Relaxed point defects in CaTi2O5 (Pbam)

Each is one defect in a periodic cell, named by the atoms that it adds and removes. Nearby atoms may have rearranged, and its site needn't be the most stable one. Unless it was free, the lattice is the bulk crystal's, which may come from another functional.

O in place of one Ti atom (Ca8O41Ti15, charge -3, atomic moments summing to 0.9 μB), loosely relaxed in r2SCAN:
64
Lattice="7.5587 0 5.8538 -7.5587 0 5.8538 0 -8.5314 5.8538" pbc="T T T"
Ti 0.897 -3.032 2.943
O -1.182 -0.793 3
O -0.036 -4.237 4.163
O -3.774 -0.015 4.193
O -3.046 -2.521 4.353
O 0.882 -1.785 4.395
Ti -0.011 0.001 4.478
Ca 2.919 -1.414 5.749
Ca 1.049 -5.667 5.768
O -2.669 -4.765 5.839
O 2.603 -3.776 5.828
Ca -1.125 -2.976 5.816
Ca -4.848 -1.414 5.886
O -1.146 -0.569 5.927
O 6.339 -0.518 5.882
Ti -0.084 -8.509 7.296
O 2.979 -6.07 7.342
O -0.135 -4.504 7.296
Ti -3.765 -4.293 7.258
Ti 3.669 -4.234 7.341
Ti 0.033 -0.029 7.307
O -2.982 -2.503 7.369
O 4.587 -2.515 7.357
O -6.741 -1.767 7.419
O -0.959 -6.934 7.492
O -3.77 -0.013 7.527
O 1.476 -1.487 7.625
O 0.322 -2.131 7.738
O 1.186 -7.908 8.812
Ti -4.622 -7.326 8.795
Ti 2.891 -7.309 8.767
Ti -0.771 -5.328 8.77
O 4.942 -4.941 8.792
O -2.581 -4.842 8.776
O 2.619 -3.748 8.757
O -4.959 -3.648 8.799
Ti 4.635 -1.273 8.786
Ti -2.871 -1.215 8.765
O -1.201 -0.543 8.833
O 3.813 -8.516 10.006
O -0.057 -4.446 10.138
O -0.855 -6.912 10.193
O 6.746 -6.708 10.223
O 2.923 -6.071 10.208
O -4.514 -6.039 10.195
Ti 3.581 -4.248 10.229
O -2.953 -2.488 10.185
Ti -3.682 -4.293 10.323
O 0.814 -1.665 10.386
Ti 0.072 -0.105 10.353
O 1.201 -8.057 11.723
Ca -2.722 -7.131 11.717
Ca 4.856 -7.099 11.699
Ca 0.993 -5.701 11.746
O -2.573 -4.764 11.715
O 2.531 -3.793 11.745
Ca -0.91 -2.908 11.654
O -6.392 -7.993 11.815
O -0.767 -6.833 13.229
O 2.987 -6.04 13.243
O 3.809 -8.528 13.39
O 0.015 -4.298 13.41
O 1.197 -7.822 14.702
Ti -0.896 -5.509 14.672

O in place of one Ti atom (Ca8O41Ti15, charge -5, atomic moments summing to 0.9 μB), loosely relaxed in r2SCAN:
64
Lattice="7.5587 0 5.8538 -7.5587 0 5.8538 0 -8.5314 5.8538" pbc="T T T"
Ti 0.899 -3.012 2.965
O -1.126 -0.83 2.991
O -0.053 -4.133 4.19
O -3.732 -0.06 4.197
O 1.036 -1.699 4.304
O -2.999 -2.554 4.368
Ca 1.111 -5.627 5.745
O 2.649 -3.805 5.81
Ca 2.878 -1.389 5.789
O -1.123 -0.59 5.844
O -2.667 -4.776 5.867
Ca -4.837 -1.421 5.881
O 6.399 -0.486 5.896
Ca -1.097 -2.989 5.953
Ti -3.86 -4.337 7.24
Ti -0.053 -8.491 7.341
O 3.043 -6.068 7.33
O -0.032 -4.536 7.338
Ti 3.705 -4.248 7.328
O -3.339 -2.521 7.315
O 1.197 -1.64 7.255
O 4.644 -2.529 7.357
O -6.699 -1.762 7.388
Ti 0.075 -0.358 7.39
O -0.992 -6.947 7.52
O 3.89 -0.016 7.542
O -1.131 -1.954 8.096
O -2.555 -4.804 8.717
O 2.671 -3.726 8.743
Ti -2.796 -1.282 8.687
O 1.236 -7.882 8.778
Ti -4.574 -7.381 8.781
Ti 2.96 -7.339 8.758
Ti -0.751 -5.323 8.78
O 4.962 -4.96 8.795
O -5.024 -3.794 8.838
Ti 4.695 -1.305 8.804
O -1.211 -0.174 9.008
O 3.875 -8.507 9.986
O -0.798 -6.885 10.181
O -4.427 -6.089 10.176
O 2.955 -6.081 10.179
O -0.081 -4.414 10.164
Ti 3.607 -4.276 10.217
O -2.992 -2.492 10.156
O 6.886 -6.612 10.282
Ti -3.643 -4.296 10.297
Ti 0.076 -8.517 10.389
O 0.851 -1.639 10.391
Ti 0.165 -0.043 10.387
Ca -0.861 -2.858 11.643
O 1.22 -8.017 11.722
Ca -2.629 -7.139 11.718
Ca 4.906 -7.117 11.674
O -2.532 -4.755 11.694
O 2.483 -3.861 11.687
Ca 0.911 -5.737 11.757
O -6.339 -7.944 11.854
O -0.765 -6.741 13.234
O 2.965 -6.097 13.229
O -3.67 -8.529 13.352
O 0.004 -4.244 13.402
Ti -0.862 -5.51 14.618
O 1.264 -7.907 14.674

Ca in place of one O atom (Ca9O39Ti16, charge +2), loosely relaxed in r2SCAN:
64
Lattice="7.5587 0 5.8538 -7.5587 0 5.8538 0 -8.5314 5.8538" pbc="T T T"
Ti 0.859 -2.993 2.841
O -1.186 -0.72 3.002
O -0.153 -4.113 4.099
O 3.85 -0.006 4.101
O -3.053 -2.548 4.349
O 0.944 -1.736 4.293
Ti 0.172 -0.039 4.439
Ca 0.591 -5.338 5.848
O -2.562 -4.778 5.839
O 2.528 -3.772 5.83
Ca -1.163 -2.755 5.831
Ca -4.84 -1.752 5.831
Ca 2.845 -1.42 5.831
O -1.035 -0.471 5.849
O 6.302 -0.457 5.858
Ti 3.689 -4.254 7.25
Ti -0.165 -8.53 7.326
O -0.73 -6.71 7.346
Ti -3.763 -4.342 7.265
O -3.066 -2.534 7.315
O -6.746 -1.712 7.305
Ti 0.184 -0.041 7.281
O 2.796 -6.002 7.365
O 4.515 -2.534 7.403
O 0.979 -1.722 7.401
O -0.162 -4.092 7.58
O 3.846 -0.005 7.561
O 1.247 -7.944 8.669
Ti -4.627 -7.306 8.712
O 4.901 -5.011 8.708
O -5.013 -3.688 8.714
Ti -2.929 -1.235 8.69
O -1.178 -0.705 8.655
Ti 2.928 -7.296 8.807
Ti -0.873 -5.434 8.804
O -2.645 -4.996 8.806
O 2.544 -3.689 8.82
Ti 0.855 -2.995 8.837
Ti 4.626 -1.245 8.825
O -0.03 -4.25 10.049
O -3.79 -8.52 10.094
O -0.643 -6.784 10.14
O -3.021 -2.531 10.111
O 6.788 -6.718 10.191
O 2.976 -6.077 10.213
O -4.711 -6.008 10.151
O 0.769 -1.729 10.235
Ti -3.854 -4.253 10.276
Ti 3.798 -4.343 10.263
O 1.331 -8.057 11.694
Ca -5.069 -7.531 11.672
Ca -2.282 -7.073 11.705
Ca 4.75 -7.127 11.691
Ca 1.031 -5.676 11.695
O -2.67 -4.762 11.694
O 2.592 -3.927 11.688
Ca -1.075 -2.87 11.69
O -0.62 -6.769 13.248
O 2.97 -6.071 13.169
O -3.782 -8.491 13.275
O -0.042 -4.226 13.338
Ti -0.88 -5.432 14.584
O 1.247 -7.937 14.745
Ti -0.203 -8.53 16.098

Ca in place of one O atom (Ca9O39Ti16, charge +4), loosely relaxed in r2SCAN:
64
Lattice="7.5587 0 5.8538 -7.5587 0 5.8538 0 -8.5314 5.8538" pbc="T T T"
Ti 0.061 -0.053 1.398
Ti 0.915 -3.106 2.933
O -1.181 -0.518 2.931
O 0.055 -4.305 4.181
O -3.788 -0.024 4.174
O -2.87 -2.489 4.345
O 0.812 -1.765 4.313
Ti 0.056 -0.063 4.478
Ca -1.023 -2.81 5.607
Ca 1.131 -5.77 5.77
Ca 2.825 -1.417 5.838
O -1.206 -0.497 5.837
O -2.519 -4.711 5.898
O 2.619 -3.792 5.882
Ca -4.741 -1.416 5.883
O 6.357 -0.483 5.893
O -0.764 -6.723 7.193
Ti -3.819 -4.301 7.26
Ti 3.899 -4.242 7.252
Ti -0.097 -0.001 7.283
O 2.94 -5.915 7.378
O -3.069 -2.457 7.418
O 4.684 -2.488 7.367
O 0.489 -2.068 7.373
O -6.743 -1.757 7.412
O 3.777 -0.019 7.538
O 1.056 -7.704 8.797
Ti -4.683 -7.417 8.783
Ti 2.79 -7.114 8.791
Ti -0.903 -5.931 8.798
O 5.012 -4.965 8.782
O -2.47 -4.909 8.78
O -4.951 -3.695 8.784
O 2.889 -3.439 8.783
Ca -1.388 -2.935 8.792
Ti 1.219 -2.907 8.809
Ti 4.698 -1.202 8.782
Ti -3.171 -0.975 8.785
O -1.356 -0.589 8.793
O 0.285 -4.514 8.868
O 3.628 -8.412 10.057
O 6.825 -6.809 10.176
O -4.552 -6.047 10.167
O 2.95 -5.916 10.199
O -3.074 -2.456 10.157
O 0.513 -2.027 10.232
Ti -3.821 -4.298 10.312
Ti 3.905 -4.238 10.32
O -0.796 -6.754 10.387
O -6.366 -8.141 11.652
Ca -2.784 -7.12 11.703
Ca 4.788 -7.115 11.723
O -2.522 -4.711 11.672
O 2.623 -3.79 11.684
O 1.187 -8.151 11.783
Ca 1.129 -5.768 11.788
Ca -1.02 -2.805 11.971
O -0.74 -6.814 13.249
O 3.004 -6.045 13.252
O -3.934 -8.411 13.372
O 0.057 -4.306 13.389
O 1.202 -8.199 14.638
Ti -0.824 -5.49 14.639
Ti -0.088 -8.529 16.153

Ca in place of one O atom (Ca9O39Ti16, charge +3, atomic moments summing to 0.6 μB), loosely relaxed in r2SCAN:
64
Lattice="7.5587 0 5.8538 -7.5587 0 5.8538 0 -8.5314 5.8538" pbc="T T T"
Ti -0.235 -0.039 1.55
Ti 0.863 -2.988 2.839
O -1.21 -0.701 3.021
O -0.149 -4.092 4.093
O 3.846 -0.005 4.096
O -3.051 -2.558 4.349
O 0.951 -1.718 4.276
O -3.827 -0.005 4.258
Ti 0.202 -0.016 4.445
Ca 0.626 -5.277 5.844
O -2.56 -4.792 5.839
O 2.537 -3.771 5.834
Ca -1.167 -2.741 5.835
Ca -4.775 -1.772 5.835
Ca 2.849 -1.43 5.834
O -1.018 -0.455 5.844
O 6.342 -0.439 5.85
O -0.672 -6.718 7.327
O 2.803 -6.022 7.34
Ti -3.759 -4.362 7.266
Ti 3.697 -4.265 7.252
O -3.059 -2.55 7.321
O -6.746 -1.669 7.286
Ti 0.207 -0.02 7.256
O 4.516 -2.534 7.409
O 0.972 -1.711 7.408
O -0.153 -4.081 7.584
O 3.843 -0.006 7.574
O 1.236 -7.952 8.646
O -1.203 -0.697 8.647
Ti -4.634 -7.303 8.726
O 4.908 -5.03 8.711
O -5.016 -3.691 8.716
Ti -2.962 -1.251 8.692
Ti 2.922 -7.298 8.797
Ti -0.86 -5.428 8.799
O -2.643 -5.021 8.81
O 2.544 -3.689 8.818
Ti 0.863 -2.986 8.841
Ti 4.59 -1.258 8.833
O -0.037 -4.224 10.046
O -0.626 -6.773 10.137
O -3.031 -2.533 10.114
O 6.858 -6.717 10.206
O 2.964 -6.082 10.206
O -4.725 -6.028 10.183
O 0.792 -1.681 10.248
Ti -0.25 -0.03 10.151
Ti 3.8 -4.364 10.263
Ti -3.852 -4.264 10.276
O 1.353 -8.046 11.695
Ca -5.155 -7.569 11.683
Ca -2.296 -7.073 11.698
Ca 4.749 -7.131 11.693
Ca 1.024 -5.655 11.693
O -2.666 -4.76 11.693
O 2.599 -3.935 11.69
Ca -1.085 -2.873 11.688
O -0.616 -6.764 13.247
O 2.961 -6.079 13.179
O -3.82 -8.519 13.265
O -0.044 -4.209 13.338
Ti -0.865 -5.426 14.583
O 1.235 -7.944 14.753

Ca in place of one Ti atom (Ca9O40Ti15, charge -2), loosely relaxed in r2SCAN:
64
Lattice="7.5587 0 5.8538 -7.5587 0 5.8538 0 -8.5314 5.8538" pbc="T T T"
Ti 0.885 -3.026 2.929
O -1.199 -0.727 2.926
O 0.014 -4.249 4.174
O -3.79 -0.018 4.18
O 0.816 -1.73 4.306
O -2.929 -2.51 4.358
Ca 1.008 -5.647 5.824
Ca -1.012 -2.868 5.814
Ca 2.762 -1.384 5.776
O 6.357 -0.479 5.847
O -2.593 -4.751 5.864
O 2.591 -3.778 5.86
Ca -4.794 -1.384 5.933
O -1.205 -0.479 5.863
O 0.876 -1.626 7.071
Ti -3.763 -4.278 7.248
Ti 0.064 -0.033 7.224
Ti -0.046 -8.501 7.276
Ti 3.751 -4.252 7.304
O 4.629 -2.512 7.347
O -0.953 -6.894 7.424
O 2.998 -6.038 7.37
O -0.152 -4.445 7.415
O -2.97 -2.501 7.382
O -6.739 -1.73 7.405
O 3.768 -0.018 7.524
O 1.173 -7.841 8.783
Ti -4.629 -7.332 8.779
Ti 2.908 -7.303 8.783
Ti -0.901 -5.458 8.78
O -2.631 -4.872 8.781
O 4.996 -4.926 8.781
O 2.749 -3.668 8.781
O -4.961 -3.618 8.78
Ca 0.719 -2.926 8.781
Ti 4.641 -1.26 8.778
Ti -2.851 -1.225 8.783
O -1.077 -0.763 8.784
O 3.822 -8.524 10.014
O -0.957 -6.894 10.137
O -0.152 -4.447 10.146
O 6.769 -6.751 10.196
O -4.569 -6.027 10.181
O 2.999 -6.037 10.194
O -2.971 -2.501 10.182
Ti -0.052 -8.501 10.287
Ti -3.764 -4.278 10.313
Ti 3.753 -4.252 10.257
Ti 0.068 -0.032 10.341
O 0.877 -1.626 10.493
O 1.172 -7.951 11.634
Ca -2.736 -7.118 11.723
Ca 4.826 -7.117 11.693
Ca 1.007 -5.647 11.738
O -2.594 -4.752 11.697
O 2.591 -3.777 11.702
Ca -1.01 -2.869 11.749
O -6.381 -7.95 11.783
O -0.792 -6.751 13.221
O 2.989 -6.026 13.232
O -3.737 -8.524 13.405
O 0.016 -4.248 13.389
O 1.207 -7.902 14.634
Ti -0.853 -5.508 14.634

Ti in place of one O atom (Ca8O39Ti17, charge +2), loosely relaxed in r2SCAN:
64
Lattice="7.5587 0 5.8538 -7.5587 0 5.8538 0 -8.5314 5.8538" pbc="T T T"
Ti 0.062 -0.003 1.409
Ti 0.893 -3.094 2.917
O -1.205 -0.535 2.899
O 0.041 -4.328 4.151
O -3.783 -0.008 4.158
O -2.988 -2.518 4.291
O 0.763 -1.776 4.297
Ti 0.009 -0.029 4.442
Ca -1.025 -2.845 5.631
Ca 1.074 -5.733 5.778
O -2.614 -4.755 5.836
O 2.564 -3.795 5.84
O -1.185 -0.512 5.829
Ca -4.765 -1.39 5.851
Ca 2.768 -1.396 5.854
O 6.394 -0.474 5.89
Ti -3.882 -4.353 7.205
Ti 0.031 -0.06 7.246
O -0.619 -6.635 7.277
O 2.942 -6.03 7.345
Ti 3.769 -4.265 7.265
O 0.908 -1.765 7.287
O -2.856 -2.564 7.383
O 4.555 -2.515 7.376
O -6.768 -1.757 7.396
O -2.575 -4.917 8.748
O 2.573 -3.744 8.75
O 1.188 -7.866 8.801
Ti -4.669 -7.368 8.772
Ti 2.882 -7.221 8.781
Ti -0.816 -5.622 8.806
O 4.965 -4.941 8.766
O -4.914 -3.588 8.764
Ti -1.651 -3.159 8.752
Ti 0.979 -2.848 8.829
Ti 4.661 -1.188 8.758
Ti -2.966 -1.045 8.797
O -1.09 -0.968 8.801
O -0.142 -4.087 9.935
O 3.799 -8.481 10.066
O 6.733 -6.844 10.154
O -4.579 -6.044 10.161
O 2.934 -6.011 10.194
O -2.889 -2.557 10.185
O -0.772 -6.741 10.285
Ti -3.838 -4.331 10.316
Ti 3.786 -4.258 10.254
O 0.963 -1.695 10.263
Ti 0.012 -0.014 10.309
O -6.337 -8.06 11.697
O 1.192 -8.063 11.7
Ca -2.725 -7.132 11.707
Ca 4.847 -7.116 11.707
Ca 0.996 -5.684 11.678
O -2.61 -4.761 11.7
O 2.571 -3.773 11.685
Ca -1.023 -2.851 11.876
O 2.943 -6.037 13.208
O -0.836 -6.86 13.258
O -3.769 -8.5 13.369
O 3.787 -8.519 13.37
O 0.03 -4.314 13.379
O 1.172 -7.912 14.624
Ti -0.871 -5.539 14.607

Ti in place of one O atom (Ca8O39Ti17, charge +4), loosely relaxed in r2SCAN:
64
Lattice="7.5587 0 5.8538 -7.5587 0 5.8538 0 -8.5314 5.8538" pbc="T T T"
Ti 0.975 -3.026 2.902
O -1.166 -0.555 2.915
O 0.082 -4.244 4.142
O 3.719 -0.031 4.179
O -3.01 -2.463 4.279
O 0.816 -1.754 4.337
Ti 0.03 -0.075 4.534
Ca -1.111 -2.813 5.528
Ca 1.087 -5.662 5.786
O -2.566 -4.703 5.843
O 2.635 -3.735 5.803
Ca -4.755 -1.384 5.847
Ca 2.824 -1.368 5.838
O -1.202 -0.533 5.905
O 6.409 -0.426 5.893
O -0.657 -6.607 7.222
Ti -3.816 -4.321 7.244
Ti 0.076 -8.504 7.282
Ti 3.845 -4.222 7.253
O 4.606 -2.465 7.32
O 2.938 -5.962 7.381
O -2.895 -2.475 7.378
O -6.677 -1.667 7.43
O 0.032 -2.803 7.516
Ti -1.554 -3.308 8.603
Ti -4.673 -7.39 8.704
O -2.534 -5.015 8.663
O 2.685 -3.614 8.73
Ti 4.684 -1.168 8.744
Ti -2.992 -1.036 8.722
Ti 2.836 -7.188 8.785
O 5.02 -4.857 8.764
O -4.838 -3.521 8.793
O -1.19 -0.666 8.793
O 1.056 -7.657 8.877
Ti -0.842 -5.919 8.905
Ti 1.032 -2.976 9.054
O 0.004 -4.379 9.695
O -3.783 -8.512 9.972
O -2.616 -2.659 10.035
O 6.876 -6.761 10.106
O -4.594 -6.028 10.139
O 3.029 -6.013 10.201
Ti -3.82 -4.361 10.312
Ti 3.803 -4.229 10.277
O -0.926 -6.867 10.415
O 0.826 -1.766 10.365
O -6.326 -8.019 11.697
Ca -2.87 -7.119 11.694
Ca 4.854 -7.083 11.666
Ca 1.087 -5.702 11.711
O -2.573 -4.762 11.685
O 2.583 -3.776 11.656
O 1.173 -8.143 11.817
Ca -1.002 -2.802 11.853
Ti -0.177 -8.357 13.173
O -0.811 -6.707 13.191
O 2.896 -6.013 13.22
O 3.817 -8.492 13.33
O -3.833 -8.448 13.372
O 0.094 -4.233 13.377
O 1.219 -8.183 14.556
Ti -0.82 -5.382 14.635
Ti 0.011 -8.482 16.184

Ti in place of one O atom (Ca8O39Ti17, charge +6), loosely relaxed in r2SCAN:
64
Lattice="7.5587 0 5.8538 -7.5587 0 5.8538 0 -8.5314 5.8538" pbc="T T T"
Ti 0.07 -0.019 1.43
Ti 0.987 -3.068 2.912
O -1.172 -0.542 2.931
O 0.1 -4.274 4.141
O -3.809 -0.018 4.139
O -2.968 -2.486 4.295
O 0.831 -1.775 4.335
Ti 0.044 -0.104 4.512
Ca -1.075 -2.835 5.53
Ca 1.123 -5.72 5.74
O -2.578 -4.729 5.839
O 2.665 -3.746 5.787
Ca -4.797 -1.388 5.838
Ca 2.795 -1.382 5.884
O -1.233 -0.532 5.851
O 6.387 -0.441 5.916
O -0.706 -6.631 7.236
Ti -3.892 -4.375 7.193
Ti 3.898 -4.228 7.223
O 4.648 -2.482 7.329
O 2.923 -5.933 7.356
O -2.77 -2.529 7.4
O -6.707 -1.71 7.436
O 0.053 -2.398 7.593
Ti -1.574 -3.081 8.639
O -2.408 -4.83 8.669
O 2.748 -3.543 8.71
Ti 2.787 -7.108 8.769
O 5.016 -4.918 8.758
O -4.791 -3.499 8.765
Ti 4.701 -1.2 8.755
Ti -3.132 -0.938 8.815
O -1.333 -0.622 8.849
O 1.037 -7.644 8.855
Ti -0.842 -5.93 8.875
Ti 1.132 -2.887 8.991
O -0.02 -4.304 9.404
O 3.652 -8.481 10.091
O 6.879 -6.769 10.141
O -4.53 -6.033 10.1
O -2.609 -2.573 10.052
O 2.936 -5.95 10.181
Ti -3.801 -4.375 10.286
Ti 3.864 -4.242 10.258
O -0.878 -6.82 10.391
O 0.726 -1.857 10.384
O -6.346 -8.06 11.695
Ca -2.83 -7.143 11.703
Ca 4.844 -7.103 11.699
Ca 1.068 -5.78 11.746
O -2.538 -4.754 11.654
O 2.595 -3.775 11.666
O 1.146 -8.19 11.832
Ca -0.967 -2.813 11.911
Ti -0.198 -8.488 13.17
O -0.791 -6.797 13.229
O 2.967 -6.038 13.231
O -3.891 -8.467 13.378
O 3.797 -8.526 13.358
O 0.127 -4.292 13.378
O 1.199 -8.288 14.581
Ti 2.86 -7.479 14.594
Ti -0.803 -5.434 14.624
Ti -0.034 -8.486 16.195

Ti in place of one O atom (Ca8O39Ti17, charge +5, atomic moments summing to 0.9 μB), loosely relaxed in r2SCAN:
64
Lattice="7.5587 0 5.8538 -7.5587 0 5.8538 0 -8.5314 5.8538" pbc="T T T"
Ti 0.969 -3.037 2.905
O -1.158 -0.575 2.913
O 0.081 -4.251 4.145
O -3.797 0 4.124
O 3.707 -0.004 4.19
O -2.991 -2.475 4.287
O 0.831 -1.761 4.342
Ti 0.038 -0.095 4.527
Ca -1.098 -2.822 5.554
Ca 1.097 -5.676 5.771
O -2.577 -4.713 5.84
O 2.645 -3.74 5.794
Ca -4.768 -1.381 5.84
Ca 2.828 -1.369 5.854
O -1.201 -0.537 5.896
O 6.402 -0.43 5.898
O -0.674 -6.609 7.235
Ti -3.878 -4.345 7.197
Ti 3.858 -4.226 7.236
Ti 0.073 -8.521 7.277
O 4.609 -2.47 7.323
O 2.934 -5.955 7.372
O -2.858 -2.508 7.404
O -6.674 -1.674 7.431
O 0.053 -2.751 7.565
Ti -1.557 -3.213 8.638
Ti -4.68 -7.426 8.724
O -2.481 -4.922 8.66
O 2.708 -3.609 8.728
Ti 4.695 -1.185 8.745
Ti -3.03 -0.989 8.742
Ti 2.822 -7.163 8.78
O 5.02 -4.874 8.758
O -4.836 -3.528 8.771
O -1.223 -0.661 8.8
O 1.044 -7.64 8.875
Ti -0.843 -5.919 8.9
Ti 1.07 -2.994 9.068
O -0.018 -4.37 9.696
O 6.872 -6.766 10.108
O -4.564 -6.028 10.119
O -2.637 -2.609 10.057
O 3.006 -5.995 10.191
Ti -3.818 -4.358 10.293
Ti 3.845 -4.236 10.256
O -0.953 -6.878 10.375
O 0.816 -1.779 10.357
O -6.329 -8.024 11.698
Ca -2.868 -7.128 11.694
Ca 4.854 -7.088 11.671
Ca 1.07 -5.723 11.705
O -2.57 -4.757 11.671
O 2.582 -3.773 11.651
O 1.163 -8.14 11.812
Ca -0.996 -2.802 11.87
Ti -0.182 -8.37 13.167
O -0.81 -6.715 13.182
O 2.927 -6.013 13.217
O 3.82 -8.493 13.343
O -3.85 -8.458 13.367
O 0.107 -4.248 13.374
O 1.206 -8.188 14.559
Ti -0.81 -5.391 14.633
Ti 0.003 -8.482 16.194

Ti in place of one Ca atom (Ca7O40Ti17, charge +2), loosely relaxed in r2SCAN:
64
Lattice="7.5587 0 5.8538 -7.5587 0 5.8538 0 -8.5314 5.8538" pbc="T T T"
Ti 0.886 -3.047 2.859
O -1.176 -0.693 2.974
O 0.054 -4.321 4.104
O 3.693 -0.052 4.18
O -3.003 -2.489 4.339
O 0.818 -1.781 4.323
Ti 0.036 -0.061 4.448
O -2.599 -4.753 5.845
Ca -0.926 -2.989 5.821
O -1.186 -0.504 5.839
O 6.413 -0.491 5.81
O 2.556 -3.873 5.887
Ca 2.705 -1.454 5.858
Ca -4.72 -1.384 5.895
Ti 1.599 -5.647 6.096
O 0.311 -4.919 7.179
Ti -0.085 -8.5 7.284
O 2.934 -6.029 7.287
Ti -3.765 -4.275 7.257
Ti 3.912 -4.119 7.301
O 4.629 -2.459 7.325
Ti -0.046 -0.015 7.261
O -2.954 -2.521 7.393
O 0.68 -1.893 7.357
O -6.75 -1.682 7.353
O -1.225 -6.993 7.534
O 3.658 -0.064 7.588
Ti -0.859 -5.62 8.714
O 4.965 -4.88 8.737
O 1.151 -7.85 8.755
Ti 2.901 -7.371 8.833
Ti -4.676 -7.296 8.786
O -2.594 -4.936 8.802
O -4.96 -3.627 8.757
O 2.636 -3.599 8.756
Ti -2.893 -1.235 8.776
Ti 4.635 -1.165 8.845
O -1.159 -0.679 8.829
Ti 0.968 -2.84 8.922
O -0.085 -4.109 9.763
O -3.729 -8.437 10.062
O 6.512 -6.802 10.081
O 2.976 -6.016 10.145
O -0.707 -6.718 10.202
O -3.031 -2.51 10.209
O 0.994 -1.604 10.242
O -4.747 -5.972 10.284
Ti -3.725 -4.26 10.255
Ti 3.767 -4.255 10.294
Ca -0.981 -2.824 11.64
O 1.193 -8.105 11.732
Ca 4.698 -7.155 11.718
Ca -2.661 -7.105 11.714
Ca 1.031 -5.695 11.688
O -2.575 -4.727 11.69
O 2.588 -3.786 11.699
O -6.529 -7.592 11.77
O -0.771 -6.796 13.197
O 2.98 -6.03 13.241
O -0.004 -4.243 13.315
O -3.728 -8.49 13.408
O 1.158 -7.857 14.64
Ti -0.854 -5.448 14.591
Ti -0.068 -8.316 16.144

Ti in place of one Ca atom (Ca7O40Ti17, charge +3, atomic moments summing to 0.8 μB), loosely relaxed in r2SCAN:
64
Lattice="7.5587 0 5.8538 -7.5587 0 5.8538 0 -8.5314 5.8538" pbc="T T T"
Ti 0.043 -0.054 1.421
Ti 0.867 -3.108 2.882
O -1.194 -0.55 2.893
O 0.051 -4.351 4.11
O 3.706 -0.059 4.195
O -2.971 -2.487 4.313
O 0.748 -1.79 4.297
Ti 0.037 -0.062 4.441
O -2.604 -4.748 5.848
Ca -0.935 -2.993 5.812
O -1.194 -0.5 5.827
O 6.439 -0.48 5.836
O 2.504 -3.892 5.899
Ca 2.692 -1.452 5.858
Ca -4.66 -1.377 5.885
Ti 1.636 -5.719 6.045
O 0.194 -5.072 7.156
O 2.917 -6.042 7.284
Ti -3.771 -4.272 7.257
Ti 3.877 -4.117 7.311
O 4.602 -2.455 7.327
O 0.693 -1.895 7.342
O -6.712 -1.709 7.347
Ti -0.063 -0.015 7.254
O -2.96 -2.526 7.41
O -1.099 -6.876 7.468
O 3.667 -0.046 7.57
O 4.945 -4.889 8.729
O 1.18 -7.872 8.771
Ti -4.69 -7.302 8.772
Ti -0.862 -5.523 8.814
O -2.63 -4.965 8.834
O -4.973 -3.649 8.771
O 2.612 -3.603 8.762
Ti -2.887 -1.234 8.784
Ti 4.641 -1.142 8.831
O -1.136 -0.713 8.841
Ti 2.926 -7.375 8.853
Ti 0.986 -2.76 8.938
O -0.106 -4.027 9.742
O -3.721 -8.426 10.045
O 6.521 -6.808 10.09
O -0.707 -6.69 10.208
O 2.985 -6.014 10.152
O -3.052 -2.515 10.223
O -4.785 -5.992 10.303
Ti -3.755 -4.243 10.271
Ti 3.771 -4.246 10.296
O 1.04 -1.559 10.265
O 1.182 -8.105 11.72
Ca -2.658 -7.096 11.712
Ca 4.705 -7.147 11.698
Ca 1.061 -5.7 11.717
O -2.605 -4.721 11.699
O 2.593 -3.777 11.701
Ca -1.028 -2.825 11.661
O -6.47 -7.646 11.76
O -0.789 -6.804 13.199
O 2.972 -6.028 13.239
O -0.02 -4.248 13.317
O -3.696 -8.483 13.42
O 1.15 -7.856 14.618
Ti -0.878 -5.467 14.59
Ti -0.067 -8.331 16.142
